Relaxed structures from a DFT study of interstitial Cu at the Lomer edge dislocation in Si (Fd-3m)

They can include metastable forms and reference structures, such as a clean host or a free molecule. Learned potentials proposed many of the starting structures, and made any amorphous part.

The defect in the dipole's cell (CuSi560, charge -1), relaxed in r2SCAN:
561
Lattice="19.118 -19.3038 -1.9265 19.1181 19.3038 1.9234 0 0 15.3992" pbc="T T T"
Si 19.199 -17.248 -0.002
Si 21.217 -15.866 -0.002
Si 17.39 -15.84 -0.002
Si 15.893 -11.681 -0.001
Si 19.63 -11.739 -0.002
Si 23.473 -11.734 -0.003
Si 12.124 -11.557 -0.001
Si 25.454 -10.371 -0.003
Si 10.192 -10.292 -0.001
Si 14.049 -10.294 -0.001
Si 17.784 -10.319 -0.001
Si 21.555 -10.346 -0.002
Si 8.276 -6.472 -0.001
Si 12.119 -6.471 -0.001
Si 15.831 -6.307 -0.001
Si 19.536 -6.195 -0.002
Si 23.396 -6.172 -0.004
Si 27.339 -6.046 0
Si 31.279 -6.047 -0.005
Si 10.197 -5.238 -0.001
Si 6.493 -5.022 -0.001
Si 13.902 -5.021 -0.001
Si 17.585 -4.813 -0.002
Si 21.398 -4.803 -0.002
Si 25.284 -4.743 -0.005
Si 33.339 -4.743 -0.006
Si 29.306 -4.593 -0.023
Si 9.009 -1.244 -0.001
Si 11.392 -1.242 -0.001
Si 5.415 -0.765 0
Si 14.986 -0.762 -0.002
Si 1.544 -0.708 -0.001
Si 18.849 -0.708 -0.002
Si 22.711 -0.672 -0.001
Si 35.908 -0.665 -0.005
Si 26.641 -0.522 -0.022
Si 31.969 -0.538 -0.01
Si 18.852 -18.592 1.923
Si 17.579 -14.485 1.923
Si 21.397 -14.496 1.923
Si 19.532 -13.107 1.923
Si 23.399 -13.137 1.922
Si 15.823 -12.995 1.924
Si 10.195 -9.011 1.924
Si 14.052 -9.009 1.924
Si 17.786 -8.983 1.924
Si 21.556 -8.956 1.923
Si 25.451 -8.936 1.922
Si 29.315 -8.928 1.922
Si 8.262 -7.747 1.924
Si 12.128 -7.746 1.924
Si 15.896 -7.621 1.924
Si 19.633 -7.562 1.923
Si 23.476 -7.571 1.922
Si 27.381 -7.49 1.924
Si 10.199 -3.991 1.924
Si 6.588 -3.721 1.924
Si 13.812 -3.719 1.924
Si 17.394 -3.457 1.923
Si 21.207 -3.434 1.923
Si 25.12 -3.35 1.92
Si 33.491 -3.348 1.919
Si 29.406 -3.13 1.903
Si 8.51 -2.477 1.923
Si 11.888 -2.477 1.924
Si 4.991 -2.098 1.925
Si 15.409 -2.096 1.924
Si 19.202 -2.05 1.922
Si 23.045 -2.021 1.926
Si 35.583 -2.019 1.921
Si 26.968 -1.871 1.898
Si 31.614 -1.89 1.917
Si 7.944 1.895 1.924
Si 12.451 1.896 1.924
Si 3.941 2.022 1.924
Si 16.442 2.027 1.923
Si 20.288 2.06 1.922
Si 24.058 2.129 1.909
Si 34.522 2.103 1.921
Si 27.608 2.476 1.923
Si 30.989 2.472 1.927
Si 10.199 3.11 1.923
Si 6.048 3.342 1.924
Si 14.343 3.346 1.923
Si 18.283 3.44 1.922
Si 22.085 3.48 1.917
Si 25.685 3.722 1.924
Si 32.914 3.717 1.925
Si 29.301 3.988 1.926
Si 8.261 7.482 1.923
Si 12.13 7.481 1.923
Si 16.034 7.568 1.922
Si 19.869 7.569 1.922
Si 23.607 7.624 1.923
Si 27.377 7.747 1.923
Si 10.198 8.926 1.923
Si 14.059 8.929 1.92
Si 17.948 8.96 1.923
Si 21.718 8.986 1.923
Si 25.452 9.01 1.923
Si 23.682 12.995 1.923
Si 16.111 13.135 1.922
Si 19.976 13.109 1.923
Si 18.113 14.498 1.923
Si 21.929 14.488 1.923
Si 19.199 -17.248 3.849
Si 21.217 -15.866 3.848
Si 17.39 -15.84 3.848
Si 15.893 -11.681 3.849
Si 19.63 -11.739 3.848
Si 23.473 -11.734 3.847
Si 12.124 -11.557 3.849
Si 25.454 -10.37 3.847
Si 10.192 -10.292 3.849
Si 14.049 -10.294 3.849
Si 17.784 -10.32 3.848
Si 21.555 -10.347 3.847
Si 8.277 -6.472 3.849
Si 12.12 -6.47 3.849
Si 15.833 -6.307 3.849
Si 19.54 -6.194 3.848
Si 23.403 -6.17 3.847
Si 31.32 -6.074 3.848
Si 27.356 -6.05 3.848
Si 10.198 -5.238 3.849
Si 6.494 -5.022 3.849
Si 13.904 -5.021 3.849
Si 17.587 -4.813 3.848
Si 21.403 -4.802 3.848
Si 25.294 -4.738 3.847
Si 33.356 -4.742 3.848
Si 29.359 -4.631 3.848
Cu 28.384 -2.203 3.848
Si 9.008 -1.244 3.849
Si 11.391 -1.242 3.849
Si 5.415 -0.765 3.85
Si 14.982 -0.762 3.848
Si 1.544 -0.708 3.85
Si 18.844 -0.708 3.849
Si 22.683 -0.679 3.848
Si 35.909 -0.666 3.847
Si 26.555 -0.501 3.848
Si 31.97 -0.542 3.847
Si 7.55 0.545 3.849
Si 12.848 0.548 3.849
Si 3.607 0.669 3.85
Si 16.784 0.679 3.848
Si 20.643 0.724 3.848
Si 24.427 0.824 3.848
Si 34.104 0.771 3.847
Si 28.094 1.231 3.848
Si 30.487 1.228 3.848
Si 10.197 4.572 3.849
Si 6.174 4.74 3.849
Si 14.216 4.743 3.849
Si 18.104 4.808 3.849
Si 21.908 4.826 3.849
Si 25.598 5.024 3.848
Si 33.012 5.022 3.847
Si 29.306 5.239 3.848
Si 8.237 6.035 3.849
Si 12.157 6.037 3.849
Si 16.107 6.17 3.849
Si 19.961 6.206 3.849
Si 23.669 6.311 3.848
Si 27.384 6.472 3.848
Si 31.228 6.472 3.847
Si 17.953 10.35 3.848
Si 21.722 10.321 3.848
Si 25.456 10.294 3.848
Si 14.063 10.363 3.844
Si 16.037 11.735 3.847
Si 19.878 11.742 3.848
Si 23.613 11.682 3.848
Si 12.141 11.807 3.842
Si 22.123 15.844 3.848
Si 18.302 15.868 3.848
Si 20.315 17.252 3.848
Si 18.852 -18.592 5.774
Si 17.579 -14.484 5.773
Si 21.397 -14.496 5.773
Si 19.532 -13.107 5.773
Si 23.399 -13.137 5.772
Si 15.822 -12.996 5.773
Si 10.195 -9.011 5.774
Si 14.052 -9.009 5.773
Si 17.786 -8.983 5.773
Si 21.556 -8.956 5.772
Si 25.451 -8.936 5.773
Si 29.315 -8.928 5.772
Si 8.263 -7.747 5.774
Si 12.128 -7.746 5.774
Si 15.897 -7.621 5.773
Si 19.633 -7.562 5.773
Si 23.476 -7.571 5.772
Si 27.381 -7.49 5.771
Si 10.199 -3.992 5.774
Si 6.588 -3.721 5.774
Si 13.812 -3.719 5.774
Si 17.394 -3.457 5.773
Si 21.207 -3.435 5.773
Si 25.12 -3.35 5.774
Si 33.491 -3.348 5.776
Si 29.406 -3.13 5.792
Si 8.51 -2.477 5.774
Si 11.888 -2.477 5.774
Si 4.991 -2.098 5.775
Si 15.409 -2.096 5.773
Si 19.202 -2.051 5.775
Si 23.045 -2.022 5.77
Si 35.583 -2.019 5.773
Si 26.968 -1.871 5.798
Si 31.614 -1.89 5.778
Si 7.944 1.895 5.774
Si 12.451 1.896 5.774
Si 3.941 2.022 5.775
Si 16.442 2.027 5.774
Si 20.288 2.061 5.775
Si 24.058 2.129 5.788
Si 34.522 2.103 5.772
Si 27.608 2.476 5.772
Si 30.989 2.471 5.769
Si 10.199 3.111 5.774
Si 6.048 3.342 5.774
Si 14.343 3.346 5.775
Si 18.283 3.441 5.776
Si 22.085 3.48 5.781
Si 25.685 3.722 5.772
Si 32.914 3.717 5.77
Si 29.3 3.988 5.769
Si 8.261 7.482 5.774
Si 12.13 7.481 5.774
Si 16.033 7.569 5.774
Si 19.869 7.57 5.775
Si 23.607 7.624 5.773
Si 27.377 7.747 5.773
Si 10.198 8.926 5.774
Si 14.057 8.933 5.774
Si 17.948 8.961 5.775
Si 21.718 8.986 5.773
Si 25.452 9.01 5.773
Si 23.684 12.995 5.773
Si 16.122 13.133 5.774
Si 19.981 13.109 5.774
Si 18.119 14.498 5.774
Si 21.932 14.488 5.773
Si 19.2 -17.248 7.699
Si 21.218 -15.866 7.698
Si 17.391 -15.84 7.699
Si 15.893 -11.682 7.698
Si 19.631 -11.739 7.697
Si 23.473 -11.734 7.697
Si 12.124 -11.558 7.698
Si 25.454 -10.37 7.698
Si 10.192 -10.292 7.699
Si 14.049 -10.294 7.698
Si 17.783 -10.32 7.698
Si 21.556 -10.346 7.697
Si 8.276 -6.472 7.699
Si 12.119 -6.471 7.699
Si 15.831 -6.308 7.699
Si 19.536 -6.195 7.698
Si 23.396 -6.172 7.698
Si 27.339 -6.046 7.695
Si 31.279 -6.047 7.7
Si 10.197 -5.238 7.699
Si 6.493 -5.022 7.699
Si 13.902 -5.021 7.699
Si 17.585 -4.814 7.698
Si 21.398 -4.803 7.698
Si 25.284 -4.743 7.7
Si 33.338 -4.743 7.701
Si 29.306 -4.594 7.718
Si 9.009 -1.244 7.699
Si 11.392 -1.242 7.699
Si 5.415 -0.765 7.7
Si 14.986 -0.762 7.698
Si 1.544 -0.708 7.7
Si 18.85 -0.708 7.699
Si 22.712 -0.673 7.697
Si 35.907 -0.665 7.699
Si 26.641 -0.523 7.718
Si 31.969 -0.538 7.705
Si 7.55 0.545 7.699
Si 12.85 0.547 7.699
Si 3.607 0.669 7.7
Si 16.788 0.679 7.699
Si 20.655 0.719 7.699
Si 24.498 0.788 7.702
Si 34.103 0.772 7.699
Si 28.116 1.248 7.697
Si 30.499 1.241 7.697
Si 10.197 4.573 7.699
Si 6.174 4.74 7.699
Si 14.216 4.743 7.7
Si 18.102 4.81 7.7
Si 21.906 4.829 7.705
Si 25.599 5.023 7.698
Si 33.011 5.02 7.695
Si 29.305 5.235 7.696
Si 8.236 6.035 7.699
Si 12.157 6.037 7.7
Si 16.106 6.171 7.701
Si 19.96 6.208 7.703
Si 23.669 6.311 7.698
Si 27.384 6.471 7.697
Si 31.227 6.47 7.696
Si 21.722 10.322 7.699
Si 25.456 10.294 7.698
Si 14.062 10.363 7.704
Si 17.952 10.351 7.7
Si 16.036 11.735 7.701
Si 19.878 11.743 7.699
Si 23.613 11.682 7.698
Si 12.141 11.807 7.706
Si 22.123 15.844 7.699
Si 18.302 15.868 7.699
Si 20.315 17.252 7.699
Si 18.85 -18.592 9.623
Si 17.581 -14.483 9.623
Si 21.397 -14.495 9.622
Si 19.533 -13.106 9.622
Si 23.4 -13.136 9.622
Si 15.824 -12.994 9.623
Si 10.195 -9.011 9.624
Si 14.051 -9.01 9.623
Si 17.785 -8.984 9.623
Si 21.554 -8.956 9.623
Si 25.451 -8.935 9.623
Si 29.313 -8.926 9.623
Si 8.262 -7.747 9.624
Si 12.127 -7.746 9.624
Si 15.895 -7.622 9.623
Si 19.631 -7.563 9.623
Si 23.473 -7.571 9.623
Si 27.378 -7.484 9.623
Si 10.199 -3.991 9.624
Si 6.587 -3.72 9.624
Si 13.813 -3.719 9.624
Si 17.397 -3.457 9.622
Si 21.217 -3.433 9.622
Si 25.158 -3.341 9.62
Si 33.462 -3.341 9.624
Si 29.306 -3.104 9.626
Si 8.51 -2.477 9.623
Si 11.888 -2.477 9.624
Si 4.989 -2.098 9.625
Si 15.411 -2.096 9.623
Si 19.206 -2.051 9.623
Si 23.06 -2.022 9.622
Si 35.569 -2.02 9.623
Si 27.054 -1.897 9.622
Si 31.566 -1.894 9.623
Si 7.944 1.895 9.624
Si 12.452 1.896 9.624
Si 3.941 2.022 9.624
Si 16.444 2.028 9.624
Si 20.294 2.059 9.623
Si 24.077 2.112 9.628
Si 34.522 2.104 9.623
Si 27.613 2.479 9.624
Si 30.995 2.476 9.623
Si 10.2 3.11 9.624
Si 6.049 3.342 9.624
Si 14.345 3.346 9.625
Si 18.286 3.44 9.624
Si 22.097 3.471 9.628
Si 25.688 3.721 9.622
Si 32.918 3.721 9.622
Si 29.305 3.991 9.622
Si 8.261 7.482 9.624
Si 12.13 7.482 9.625
Si 16.033 7.569 9.627
Si 19.866 7.573 9.626
Si 23.608 7.624 9.623
Si 27.377 7.747 9.622
Si 10.197 8.926 9.625
Si 14.059 8.93 9.628
Si 17.947 8.963 9.626
Si 21.718 8.986 9.624
Si 25.453 9.01 9.623
Si 23.682 12.995 9.623
Si 16.111 13.136 9.626
Si 19.976 13.11 9.624
Si 18.113 14.498 9.624
Si 21.929 14.488 9.624
Si 19.2 -17.248 11.547
Si 21.218 -15.866 11.547
Si 17.391 -15.84 11.546
Si 15.892 -11.682 11.549
Si 19.63 -11.74 11.548
Si 23.473 -11.734 11.547
Si 12.124 -11.558 11.549
Si 25.453 -10.371 11.547
Si 10.192 -10.293 11.549
Si 14.048 -10.295 11.549
Si 17.783 -10.32 11.548
Si 21.554 -10.348 11.547
Si 8.276 -6.471 11.549
Si 12.119 -6.471 11.548
Si 15.831 -6.308 11.548
Si 19.536 -6.194 11.547
Si 23.399 -6.168 11.547
Si 27.349 -6.037 11.547
Si 31.272 -6.039 11.547
Si 10.197 -5.238 11.549
Si 6.492 -5.022 11.549
Si 13.903 -5.021 11.549
Si 17.585 -4.813 11.547
Si 21.399 -4.803 11.547
Si 25.29 -4.739 11.547
Si 33.334 -4.74 11.548
Si 29.311 -4.575 11.548
Si 9.009 -1.244 11.548
Si 11.392 -1.242 11.549
Si 5.414 -0.765 11.549
Si 14.986 -0.763 11.548
Si 1.542 -0.708 11.549
Si 18.85 -0.708 11.548
Si 22.714 -0.672 11.547
Si 35.903 -0.665 11.547
Si 26.65 -0.546 11.547
Si 31.958 -0.542 11.547
Si 7.55 0.545 11.549
Si 12.85 0.547 11.549
Si 3.606 0.668 11.549
Si 16.789 0.678 11.548
Si 20.655 0.718 11.548
Si 24.511 0.774 11.548
Si 34.096 0.768 11.546
Si 28.111 1.241 11.547
Si 30.495 1.243 11.548
Si 10.197 4.572 11.549
Si 6.174 4.741 11.549
Si 14.216 4.744 11.549
Si 18.104 4.808 11.549
Si 21.908 4.827 11.548
Si 25.6 5.024 11.547
Si 33.013 5.023 11.547
Si 29.308 5.238 11.547
Si 8.237 6.035 11.549
Si 12.157 6.038 11.549
Si 16.109 6.169 11.55
Si 19.961 6.206 11.549
Si 23.67 6.31 11.548
Si 27.385 6.471 11.547
Si 31.229 6.472 11.547
Si 21.722 10.322 11.548
Si 25.456 10.294 11.548
Si 17.949 10.353 11.55
Si 19.876 11.743 11.549
Si 23.612 11.682 11.548
Si 22.119 15.845 11.548
Si 18.292 15.869 11.549
Si 20.31 17.252 11.548
Si 14.056 10.367 11.551
Si 16.033 11.736 11.55
Si 12.135 11.817 11.552
Si 18.852 -18.592 13.472
Si 17.579 -14.484 13.472
Si 21.397 -14.496 13.472
Si 19.532 -13.107 13.472
Si 23.399 -13.136 13.472
Si 15.822 -12.996 13.474
Si 10.195 -9.011 13.474
Si 14.052 -9.009 13.473
Si 17.785 -8.983 13.473
Si 21.555 -8.956 13.471
Si 25.451 -8.935 13.472
Si 29.313 -8.926 13.472
Si 8.262 -7.747 13.474
Si 12.127 -7.746 13.473
Si 15.896 -7.621 13.473
Si 19.631 -7.562 13.472
Si 23.473 -7.571 13.471
Si 27.378 -7.484 13.471
Si 10.199 -3.991 13.474
Si 6.587 -3.72 13.474
Si 13.813 -3.719 13.473
Si 17.396 -3.457 13.472
Si 21.216 -3.433 13.472
Si 25.158 -3.341 13.473
Si 33.462 -3.341 13.472
Si 29.306 -3.104 13.469
Si 8.51 -2.477 13.473
Si 11.888 -2.477 13.474
Si 4.989 -2.098 13.474
Si 15.411 -2.096 13.473
Si 19.206 -2.051 13.473
Si 23.059 -2.022 13.473
Si 35.569 -2.02 13.471
Si 27.054 -1.897 13.472
Si 31.566 -1.894 13.472
Si 7.944 1.895 13.473
Si 12.452 1.896 13.473
Si 3.941 2.022 13.474
Si 16.444 2.028 13.472
Si 20.294 2.058 13.473
Si 24.077 2.112 13.468
Si 34.522 2.104 13.469
Si 27.613 2.479 13.47
Si 30.995 2.477 13.473
Si 10.2 3.109 13.474
Si 6.048 3.342 13.473
Si 14.345 3.346 13.473
Si 18.287 3.439 13.473
Si 22.097 3.471 13.469
Si 25.688 3.721 13.472
Si 32.918 3.721 13.472
Si 29.305 3.991 13.472
Si 8.261 7.482 13.474
Si 12.13 7.483 13.474
Si 16.033 7.569 13.473
Si 19.866 7.572 13.472
Si 23.607 7.624 13.472
Si 27.377 7.747 13.473
Si 10.197 8.927 13.474
Si 14.058 8.93 13.473
Si 17.946 8.962 13.473
Si 21.718 8.986 13.472
Si 25.453 9.01 13.473
Si 23.682 12.995 13.472
Si 16.107 13.139 13.474
Si 19.975 13.11 13.473
Si 18.111 14.498 13.473
Si 21.928 14.488 13.473
Si 7.55 0.545 15.398
Si 12.85 0.547 15.398
Si 3.607 0.669 15.399
Si 16.788 0.679 15.397
Si 20.654 0.719 15.397
Si 24.498 0.788 15.393
Si 34.103 0.772 15.393
Si 28.116 1.248 15.397
Si 30.499 1.241 15.398
Si 10.197 4.572 15.398
Si 6.174 4.741 15.398
Si 14.216 4.743 15.398
Si 18.103 4.808 15.397
Si 21.906 4.828 15.391
Si 25.599 5.023 15.397
Si 33.011 5.02 15.399
Si 29.305 5.235 15.399
Si 8.237 6.035 15.398
Si 12.157 6.037 15.398
Si 16.108 6.169 15.396
Si 19.96 6.207 15.394
Si 23.669 6.31 15.397
Si 27.384 6.471 15.398
Si 31.227 6.47 15.398
Si 21.721 10.322 15.397
Si 25.456 10.294 15.397
Si 14.057 10.366 15.396
Si 17.95 10.351 15.398
Si 16.033 11.735 15.397
Si 19.876 11.742 15.397
Si 23.612 11.682 15.397
Si 12.135 11.816 15.396
Si 22.119 15.845 15.398
Si 18.292 15.87 15.398
Si 20.31 17.252 15.397
